Relaxed structures from a DFT study of V on Si's site at the Lomer edge dislocation in Si (Fd-3m)

They can include metastable forms and reference structures, such as a clean host or a free molecule. Learned potentials proposed many of the starting structures, and made any amorphous part.

The defect in the dipole's cell (Si559V, net moment 3 μB), relaxed in r2SCAN:
560
Lattice="19.118 -19.3038 -1.9265 19.1181 19.3038 1.9234 0 0 15.3992" pbc="T T T"
Si 19.2 -17.25 -0.001
Si 21.216 -15.867 -0.002
Si 17.391 -15.842 -0.002
Si 23.479 -11.753 0.014
Si 15.894 -11.697 0.012
Si 19.636 -11.741 -0.001
Si 12.137 -11.55 -0.004
Si 21.575 -10.366 -0.001
Si 25.449 -10.369 -0.004
Si 10.202 -10.29 -0.001
Si 14.066 -10.288 -0.006
Si 17.777 -10.337 0.006
Si 8.271 -6.472 0
Si 12.114 -6.469 -0.002
Si 15.832 -6.302 -0.004
Si 23.385 -6.174 -0.012
Si 27.348 -6.034 -0.004
Si 31.275 -6.034 -0.003
Si 10.193 -5.238 0
Si 6.488 -5.024 0
Si 13.902 -5.021 -0.001
Si 17.555 -4.768 0.027
Si 21.386 -4.801 0.006
Si 25.278 -4.745 -0.004
Si 33.336 -4.74 -0.002
Si 29.31 -4.572 -0.002
Si 8.999 -1.246 -0.001
Si 11.38 -1.243 0
Si 5.409 -0.766 0
Si 14.963 -0.755 -0.001
Si 1.54 -0.71 0
Si 18.843 -0.708 -0.002
Si 22.721 -0.667 -0.003
Si 35.904 -0.667 -0.003
Si 26.665 -0.544 -0.003
Si 31.963 -0.545 -0.003
Si 19.482 -6.127 0.06
Si 18.849 -18.594 1.923
Si 17.582 -14.489 1.925
Si 21.397 -14.5 1.925
Si 23.406 -13.151 1.931
Si 19.534 -13.108 1.921
Si 15.82 -13.006 1.932
Si 10.197 -9.009 1.924
Si 14.057 -9.006 1.921
Si 17.79 -8.982 1.918
Si 21.546 -8.954 1.912
Si 25.445 -8.933 1.92
Si 29.31 -8.925 1.922
Si 8.264 -7.747 1.925
Si 12.133 -7.745 1.923
Si 15.903 -7.617 1.92
Si 23.464 -7.568 1.918
Si 19.626 -7.546 1.929
Si 27.372 -7.482 1.921
Si 10.191 -3.992 1.925
Si 6.58 -3.723 1.925
Si 13.801 -3.716 1.922
Si 17.356 -3.422 1.939
Si 21.226 -3.425 1.921
Si 25.162 -3.341 1.92
Si 33.463 -3.342 1.922
Si 29.314 -3.11 1.922
Si 8.502 -2.478 1.925
Si 11.878 -2.475 1.926
Si 4.984 -2.099 1.925
Si 15.381 -2.069 1.937
Si 19.199 -2.049 1.924
Si 23.063 -2.008 1.929
Si 35.569 -2.02 1.922
Si 27.058 -1.895 1.922
Si 31.568 -1.895 1.922
Si 7.938 1.894 1.924
Si 12.441 1.9 1.925
Si 3.938 2.02 1.925
Si 16.445 2.023 1.924
Si 20.306 2.053 1.923
Si 24.108 2.099 1.923
Si 34.523 2.098 1.921
Si 27.628 2.479 1.921
Si 31.004 2.477 1.921
Si 10.19 3.114 1.924
Si 6.044 3.342 1.925
Si 14.34 3.344 1.925
Si 18.29 3.436 1.925
Si 22.122 3.459 1.925
Si 25.707 3.724 1.923
Si 32.926 3.721 1.921
Si 29.318 3.995 1.922
Si 8.256 7.485 1.924
Si 12.13 7.485 1.924
Si 16.036 7.57 1.924
Si 19.879 7.562 1.924
Si 23.613 7.623 1.923
Si 27.384 7.75 1.922
Si 10.194 8.928 1.924
Si 14.057 8.935 1.924
Si 17.955 8.956 1.924
Si 21.724 8.984 1.924
Si 25.46 9.01 1.924
Si 23.679 12.993 1.924
Si 16.111 13.137 1.924
Si 19.975 13.109 1.924
Si 18.111 14.497 1.924
Si 21.926 14.487 1.924
Si 19.2 -17.252 3.849
Si 21.216 -15.869 3.849
Si 17.391 -15.844 3.849
Si 15.898 -11.682 3.848
Si 19.629 -11.739 3.845
Si 23.467 -11.734 3.846
Si 12.132 -11.554 3.848
Si 25.445 -10.367 3.846
Si 10.2 -10.29 3.849
Si 14.058 -10.29 3.847
Si 17.785 -10.315 3.844
Si 21.55 -10.34 3.841
Si 8.273 -6.472 3.85
Si 12.117 -6.47 3.848
Si 15.827 -6.306 3.846
Si 23.393 -6.167 3.844
Si 27.348 -6.034 3.846
Si 31.273 -6.035 3.847
Si 10.195 -5.238 3.849
Si 6.489 -5.024 3.849
Si 13.901 -5.017 3.847
Si 17.58 -4.805 3.845
Si 21.393 -4.803 3.844
Si 25.285 -4.739 3.846
Si 33.336 -4.74 3.847
Si 29.31 -4.572 3.847
Si 8.998 -1.246 3.85
Si 1.539 -0.711 3.85
Si 18.844 -0.706 3.848
Si 35.904 -0.668 3.847
Si 26.666 -0.544 3.847
Si 31.963 -0.546 3.847
Si 7.543 0.545 3.85
Si 34.097 0.766 3.846
Si 28.124 1.246 3.846
Si 30.506 1.244 3.847
Si 10.191 4.576 3.849
Si 14.215 4.742 3.85
Si 18.11 4.808 3.849
Si 21.928 4.816 3.849
Si 25.612 5.026 3.846
Si 29.318 5.241 3.846
Si 8.231 6.037 3.849
Si 12.154 6.037 3.849
Si 16.108 6.168 3.849
Si 19.976 6.195 3.849
Si 23.683 6.311 3.848
Si 27.398 6.476 3.847
Si 31.241 6.476 3.845
Si 17.955 10.347 3.849
Si 21.723 10.32 3.849
Si 25.457 10.295 3.848
Si 14.056 10.37 3.849
Si 16.036 11.734 3.849
Si 19.878 11.741 3.849
Si 23.612 11.68 3.848
Si 12.129 11.821 3.849
Si 22.116 15.843 3.849
Si 18.291 15.868 3.849
Si 20.307 17.25 3.848
Si 19.528 -6.197 3.854
Si 11.379 -1.241 3.85
Si 5.409 -0.766 3.85
Si 14.956 -0.747 3.857
Si 22.724 -0.658 3.852
Si 12.828 0.556 3.854
Si 3.603 0.667 3.85
Si 16.78 0.671 3.851
Si 20.659 0.714 3.851
Si 24.536 0.772 3.851
Si 6.175 4.73 3.856
Si 33.013 5.014 3.852
Si 18.849 -18.596 5.773
Si 17.582 -14.486 5.772
Si 21.394 -14.496 5.772
Si 19.532 -13.104 5.772
Si 23.395 -13.134 5.772
Si 15.828 -12.993 5.772
Si 10.197 -9.009 5.774
Si 14.055 -9.007 5.773
Si 17.787 -8.983 5.772
Si 21.55 -8.956 5.772
Si 25.446 -8.933 5.772
Si 29.31 -8.925 5.772
Si 8.264 -7.747 5.775
Si 12.133 -7.744 5.774
Si 15.901 -7.617 5.773
Si 19.63 -7.556 5.771
Si 23.466 -7.567 5.772
Si 27.372 -7.482 5.772
Si 10.193 -3.993 5.774
Si 6.581 -3.724 5.774
Si 13.801 -3.718 5.773
Si 17.38 -3.455 5.771
Si 21.211 -3.435 5.771
Si 25.161 -3.342 5.771
Si 33.463 -3.343 5.772
Si 29.313 -3.111 5.772
Si 8.502 -2.481 5.774
Si 11.879 -2.475 5.774
Si 4.985 -2.1 5.775
Si 15.395 -2.088 5.773
Si 19.197 -2.049 5.773
Si 23.056 -2.017 5.772
Si 35.568 -2.021 5.771
Si 27.057 -1.894 5.772
Si 31.567 -1.896 5.771
Si 7.939 1.891 5.777
Si 12.435 1.906 5.774
Si 3.938 2.019 5.776
Si 16.446 2.025 5.774
Si 20.306 2.057 5.773
Si 24.11 2.105 5.773
Si 34.523 2.097 5.772
Si 27.628 2.48 5.771
Si 31.001 2.473 5.775
Si 10.188 3.117 5.774
Si 6.047 3.337 5.778
Si 14.339 3.345 5.775
Si 18.29 3.439 5.775
Si 22.122 3.461 5.775
Si 25.709 3.728 5.773
Si 32.921 3.716 5.775
Si 29.318 3.995 5.772
Si 8.254 7.485 5.774
Si 12.128 7.485 5.774
Si 16.035 7.571 5.774
Si 19.878 7.562 5.774
Si 23.612 7.623 5.773
Si 27.383 7.749 5.772
Si 10.191 8.929 5.774
Si 14.055 8.935 5.774
Si 17.954 8.956 5.774
Si 21.723 8.984 5.774
Si 25.459 9.011 5.773
Si 23.679 12.993 5.773
Si 16.11 13.136 5.774
Si 19.975 13.108 5.774
Si 18.111 14.497 5.773
Si 21.927 14.487 5.773
Si 19.2 -17.252 7.696
Si 21.216 -15.869 7.696
Si 17.391 -15.844 7.696
Si 15.898 -11.682 7.697
Si 19.629 -11.739 7.699
Si 23.467 -11.734 7.698
Si 12.132 -11.554 7.698
Si 25.445 -10.367 7.698
Si 10.201 -10.289 7.699
Si 14.058 -10.29 7.699
Si 17.785 -10.315 7.7
Si 21.55 -10.341 7.703
Si 8.273 -6.472 7.7
Si 12.116 -6.47 7.7
Si 15.827 -6.306 7.699
Si 19.528 -6.197 7.688
Si 23.393 -6.167 7.699
Si 27.348 -6.034 7.698
Si 31.273 -6.035 7.697
Si 10.195 -5.237 7.7
Si 6.489 -5.024 7.7
Si 13.901 -5.017 7.7
Si 17.58 -4.805 7.698
Si 21.393 -4.803 7.7
Si 25.285 -4.739 7.697
Si 33.336 -4.74 7.697
Si 29.31 -4.572 7.697
Si 9 -1.25 7.699
Si 11.38 -1.242 7.699
Si 5.41 -0.768 7.699
Si 1.54 -0.712 7.699
Si 14.956 -0.748 7.689
Si 18.843 -0.707 7.698
Si 22.723 -0.658 7.692
Si 35.904 -0.669 7.696
Si 26.664 -0.544 7.697
Si 31.962 -0.547 7.697
Si 7.546 0.539 7.699
Si 12.828 0.555 7.694
Si 3.603 0.665 7.699
Si 16.78 0.671 7.698
Si 20.658 0.714 7.697
Si 24.535 0.772 7.695
Si 34.097 0.764 7.696
Si 28.12 1.245 7.696
Si 30.5 1.238 7.697
Si 10.189 4.576 7.699
Si 6.168 4.74 7.699
Si 14.214 4.742 7.699
Si 18.109 4.808 7.7
Si 21.927 4.816 7.699
Si 25.611 5.026 7.699
Si 33.019 5.022 7.696
Si 29.317 5.24 7.697
Si 8.228 6.038 7.699
Si 12.152 6.038 7.699
Si 16.107 6.168 7.699
Si 19.976 6.195 7.7
Si 23.683 6.311 7.699
Si 27.398 6.475 7.698
Si 31.239 6.475 7.696
Si 17.954 10.347 7.699
Si 21.722 10.32 7.699
Si 25.456 10.295 7.698
Si 14.056 10.37 7.699
Si 16.036 11.734 7.699
Si 19.878 11.741 7.699
Si 23.612 11.681 7.698
Si 12.129 11.821 7.699
Si 22.116 15.842 7.698
Si 18.291 15.867 7.698
Si 20.307 17.249 7.698
Si 18.849 -18.594 9.623
Si 17.582 -14.489 9.62
Si 21.397 -14.5 9.619
Si 23.406 -13.151 9.613
Si 19.534 -13.108 9.624
Si 15.82 -13.006 9.613
Si 10.197 -9.009 9.624
Si 14.057 -9.006 9.624
Si 17.79 -8.982 9.626
Si 21.546 -8.954 9.631
Si 25.445 -8.933 9.624
Si 29.31 -8.925 9.622
Si 8.264 -7.747 9.625
Si 12.133 -7.744 9.626
Si 15.904 -7.616 9.627
Si 23.464 -7.568 9.626
Si 19.627 -7.547 9.613
Si 27.372 -7.482 9.623
Si 10.191 -3.993 9.625
Si 6.58 -3.724 9.625
Si 13.802 -3.716 9.625
Si 17.356 -3.422 9.603
Si 21.225 -3.425 9.621
Si 25.162 -3.342 9.623
Si 33.463 -3.343 9.622
Si 29.314 -3.11 9.622
Si 8.502 -2.48 9.625
Si 11.878 -2.476 9.624
Si 4.985 -2.1 9.625
Si 15.382 -2.07 9.61
Si 19.199 -2.049 9.623
Si 23.063 -2.007 9.615
Si 35.568 -2.021 9.622
Si 27.057 -1.895 9.622
Si 31.567 -1.896 9.622
Si 7.94 1.891 9.621
Si 12.441 1.9 9.623
Si 3.938 2.019 9.623
Si 16.445 2.022 9.624
Si 20.306 2.053 9.623
Si 24.107 2.098 9.623
Si 34.523 2.097 9.62
Si 27.627 2.479 9.622
Si 31 2.473 9.619
Si 10.19 3.113 9.623
Si 6.047 3.336 9.619
Si 14.34 3.344 9.624
Si 18.29 3.436 9.624
Si 22.121 3.459 9.624
Si 25.706 3.723 9.623
Si 32.921 3.715 9.617
Si 29.317 3.994 9.622
Si 8.254 7.486 9.624
Si 12.128 7.485 9.624
Si 16.035 7.57 9.624
Si 19.878 7.562 9.624
Si 23.612 7.623 9.623
Si 27.383 7.75 9.622
Si 10.191 8.928 9.624
Si 14.055 8.935 9.624
Si 17.954 8.956 9.624
Si 21.723 8.984 9.624
Si 25.459 9.011 9.623
Si 23.679 12.993 9.623
Si 16.11 13.136 9.624
Si 19.975 13.108 9.624
Si 18.111 14.497 9.623
Si 21.927 14.487 9.623
Si 19.2 -17.25 11.547
Si 21.216 -15.867 11.547
Si 17.391 -15.842 11.547
Si 23.479 -11.752 11.53
Si 15.894 -11.697 11.532
Si 19.636 -11.741 11.545
Si 12.136 -11.551 11.549
Si 21.575 -10.366 11.544
Si 25.449 -10.37 11.548
Si 10.202 -10.29 11.549
Si 17.777 -10.337 11.539
Si 8.271 -6.472 11.55
Si 15.832 -6.301 11.549
Si 19.484 -6.124 11.479
Si 27.348 -6.034 11.548
Si 31.274 -6.034 11.547
Si 10.194 -5.238 11.55
Si 6.488 -5.024 11.55
Si 13.902 -5.021 11.548
Si 17.557 -4.768 11.517
Si 21.388 -4.799 11.537
Si 25.278 -4.745 11.548
Si 33.336 -4.74 11.547
Si 29.31 -4.572 11.547
Si 8.999 -1.246 11.549
Si 11.38 -1.243 11.55
Si 5.409 -0.766 11.549
Si 14.964 -0.755 11.547
Si 1.54 -0.711 11.549
Si 18.843 -0.709 11.548
Si 22.721 -0.667 11.547
Si 35.904 -0.668 11.546
Si 26.664 -0.544 11.547
Si 31.962 -0.546 11.547
Si 7.544 0.544 11.549
Si 12.834 0.551 11.549
Si 3.603 0.667 11.549
Si 16.781 0.67 11.549
Si 20.659 0.71 11.548
Si 24.532 0.766 11.548
Si 34.097 0.766 11.546
Si 28.123 1.245 11.547
Si 30.505 1.243 11.547
Si 10.192 4.574 11.548
Si 6.176 4.73 11.542
Si 14.216 4.741 11.549
Si 18.11 4.807 11.549
Si 21.927 4.815 11.549
Si 25.611 5.024 11.547
Si 33.013 5.014 11.54
Si 29.318 5.241 11.546
Si 8.231 6.036 11.548
Si 12.154 6.037 11.548
Si 16.109 6.167 11.549
Si 19.976 6.194 11.549
Si 23.683 6.31 11.548
Si 27.397 6.474 11.547
Si 31.241 6.476 11.547
Si 17.955 10.347 11.549
Si 21.722 10.32 11.549
Si 25.456 10.295 11.548
Si 14.056 10.37 11.549
Si 16.036 11.734 11.549
Si 19.878 11.741 11.549
Si 23.612 11.681 11.548
Si 12.129 11.821 11.549
Si 22.116 15.843 11.548
Si 18.291 15.867 11.548
Si 20.307 17.249 11.548
Si 14.065 -10.288 11.551
Si 12.115 -6.469 11.55
Si 23.386 -6.174 11.555
Si 18.849 -18.593 13.473
Si 17.583 -14.486 13.472
Si 21.396 -14.496 13.472
Si 19.534 -13.105 13.472
Si 23.398 -13.136 13.472
Si 15.831 -12.991 13.472
Si 10.195 -9.009 13.473
Si 14.064 -8.994 13.472
Si 17.766 -9.042 13.472
Si 21.604 -9.013 13.471
Si 25.469 -8.928 13.471
Si 29.323 -8.925 13.472
Si 8.262 -7.747 13.475
Si 12.132 -7.746 13.474
Si 15.924 -7.617 13.473
Si 23.481 -7.593 13.471
V 19.644 -7.531 13.469
Si 27.391 -7.484 13.472
Si 10.191 -3.992 13.474
Si 6.581 -3.723 13.474
Si 13.802 -3.719 13.473
Si 17.373 -3.448 13.471
Si 21.207 -3.441 13.472
Si 25.157 -3.344 13.471
Si 33.463 -3.342 13.472
Si 29.312 -3.111 13.472
Si 8.502 -2.478 13.474
Si 11.88 -2.476 13.474
Si 4.985 -2.099 13.474
Si 15.395 -2.086 13.473
Si 19.196 -2.051 13.473
Si 23.049 -2.023 13.472
Si 35.568 -2.021 13.471
Si 27.054 -1.897 13.472
Si 31.567 -1.895 13.472
Si 7.938 1.894 13.474
Si 12.441 1.899 13.474
Si 3.938 2.02 13.474
Si 16.446 2.022 13.474
Si 20.307 2.052 13.473
Si 24.108 2.099 13.473
Si 34.523 2.098 13.47
Si 27.628 2.48 13.471
Si 31.004 2.477 13.472
Si 10.19 3.114 13.474
Si 6.044 3.341 13.473
Si 14.34 3.343 13.474
Si 18.291 3.436 13.474
Si 22.121 3.459 13.474
Si 25.707 3.724 13.472
Si 32.926 3.721 13.471
Si 29.318 3.995 13.471
Si 8.257 7.485 13.473
Si 12.13 7.484 13.473
Si 16.037 7.57 13.474
Si 19.878 7.562 13.474
Si 23.613 7.623 13.473
Si 27.384 7.749 13.472
Si 10.195 8.928 13.473
Si 14.057 8.935 13.474
Si 17.955 8.956 13.474
Si 21.723 8.984 13.474
Si 25.459 9.01 13.473
Si 23.679 12.993 13.473
Si 16.111 13.136 13.474
Si 19.975 13.108 13.473
Si 18.111 14.497 13.473
Si 21.926 14.487 13.473
Si 7.544 0.544 15.399
Si 12.834 0.551 15.399
Si 3.603 0.668 15.399
Si 16.781 0.67 15.399
Si 20.659 0.71 15.399
Si 24.532 0.767 15.397
Si 34.097 0.766 15.396
Si 28.124 1.245 15.395
Si 30.505 1.244 15.396
Si 10.19 4.575 15.398
Si 6.169 4.74 15.398
Si 14.215 4.741 15.399
Si 18.11 4.807 15.399
Si 21.928 4.815 15.399
Si 25.612 5.025 15.397
Si 33.023 5.024 15.395
Si 29.319 5.241 15.396
Si 8.23 6.037 15.398
Si 12.154 6.037 15.398
Si 16.108 6.167 15.399
Si 19.976 6.194 15.399
Si 23.684 6.31 15.398
Si 27.398 6.475 15.397
Si 31.242 6.476 15.396
Si 17.957 10.347 15.399
Si 21.723 10.32 15.398
Si 25.455 10.294 15.398
Si 14.062 10.37 15.398
Si 16.04 11.734 15.399
Si 19.879 11.741 15.398
Si 23.612 11.681 15.398
Si 12.138 11.821 15.398
Si 22.116 15.843 15.398
Si 18.291 15.868 15.398
Si 20.307 17.25 15.398
